Relaxed structures: SiH on PtTeSe

In the stack, the two sheets are strained by up to about 3% to share a cell.

The stack (H14Pt7Se7Si14Te7), relaxed in r2SCAN+rVV10:
49
Lattice="10.1718 0 0 5.0859 8.809 0 0 0 23.144" pbc="T T F"
Te 2.18 0.419 7.007
Te 8.718 1.679 7.007
Te 5.086 2.936 7.008
Te 11.625 4.194 7.006
Te 7.992 5.454 7.006
Te 4.359 6.711 7.006
Te 10.899 7.97 7.006
Pt 0 0 8.416
Pt 6.539 1.259 8.419
Pt 2.907 2.516 8.418
Pt 9.445 3.776 8.418
Pt 5.812 5.033 8.418
Pt 12.351 6.292 8.417
Pt 8.719 7.551 8.417
Se 4.358 0.841 9.724
Se 10.894 2.1 9.719
Se 7.267 3.356 9.725
Se 3.634 4.613 9.723
Se 10.173 5.873 9.726
Se 6.543 7.133 9.713
Se 13.076 8.384 9.719
H 8.303 0.592 12.435
H 1.766 1.847 12.435
H 5.395 3.106 12.432
H 9.029 4.364 12.431
H 12.66 5.625 12.432
H 6.121 6.881 12.438
H 9.755 8.139 12.433
Si 8.303 0.591 13.927
Si 1.765 1.848 13.927
Si 5.396 3.106 13.924
Si 9.029 4.364 13.923
Si 12.661 5.625 13.924
Si 6.121 6.881 13.929
Si 9.755 8.139 13.925
Si 0.311 0.17 14.654
Si 3.943 1.428 14.653
Si 7.576 2.687 14.654
Si 11.208 3.946 14.653
Si 4.668 5.203 14.654
Si 8.302 6.461 14.653
Si 11.935 7.721 14.653
H 0.31 0.17 16.146
H 3.943 1.428 16.146
H 7.575 2.687 16.146
H 11.208 3.945 16.146
H 4.669 5.203 16.146
H 8.302 6.462 16.146
H 11.935 7.721 16.146
